Relaxed structures: ZrFe3B2

In ZrFe3B2, one B atom in 12 was replaced by N, S or Ga. All runs used one cell of 36 atoms, in which the atoms and the lattice relaxed.

N substituting for B in ZrFe3B2 (P6/mmm), 1 in 12, spin-polarized, relaxed in PBEsol:
{"group": "R32", "cell": {"a": 8.431, "c": 17.875}, "sites": [["B", "3a", 0, 0, 0], ["B", "6c", 0, 0, 0.1649], ["B", "6c", 0, 0, 0.3359], ["B", "9d", 0, 0.6594, 0], ["B", "9e", 0, 0.6556, 0.5], ["Fe", "18f", 0.0012, 0.8323, 0.0806], ["Fe", "18f", 0.0013, 0.836, 0.4236], ["Fe", "18f", 0.0029, 0.8362, 0.2502], ["N", "3b", 0, 0, 0.5], ["Zr", "9d", 0, 0.338, 0], ["Zr", "9e", 0, 0.3471, 0.5]]}

S substituting for B in ZrFe3B2 (P6/mmm), 1 in 12, spin-polarized, relaxed in PBEsol:
{"group": "R32", "cell": {"a": 8.397, "c": 18.384}, "sites": [["B", "3a", 0, 0, 0], ["B", "6c", 0, 0, 0.1684], ["B", "6c", 0, 0, 0.3316], ["B", "9d", 0, 0.6754, 0], ["B", "9e", 0, 0.6648, 0.5], ["Fe", "18f", 0.0005, 0.8324, 0.2506], ["Fe", "18f", 0.0007, 0.8311, 0.5877], ["Fe", "18f", 0.0014, 0.8354, 0.0849], ["S", "3b", 0, 0, 0.5], ["Zr", "9d", 0, 0.3304, 0], ["Zr", "9e", 0, 0.3394, 0.5]]}

Ga substituting for B in ZrFe3B2 (P6/mmm), 1 in 12, spin-polarized, relaxed in PBEsol:
{"group": "R32", "cell": {"a": 8.44, "c": 18.437}, "sites": [["B", "3a", 0, 0, 0], ["B", "6c", 0, 0, 0.1724], ["B", "6c", 0, 0, 0.3254], ["B", "9d", 0, 0.6997, 0], ["B", "9e", 0, 0.6981, 0.5], ["Fe", "18f", 0.0001, 0.8289, 0.4015], ["Fe", "18f", 0.0004, 0.8272, 0.2499], ["Fe", "18f", 0.004, 0.8377, 0.0912], ["Ga", "3b", 0, 0, 0.5], ["Zr", "9d", 0, 0.3181, 0], ["Zr", "9e", 0, 0.3369, 0.5]]}
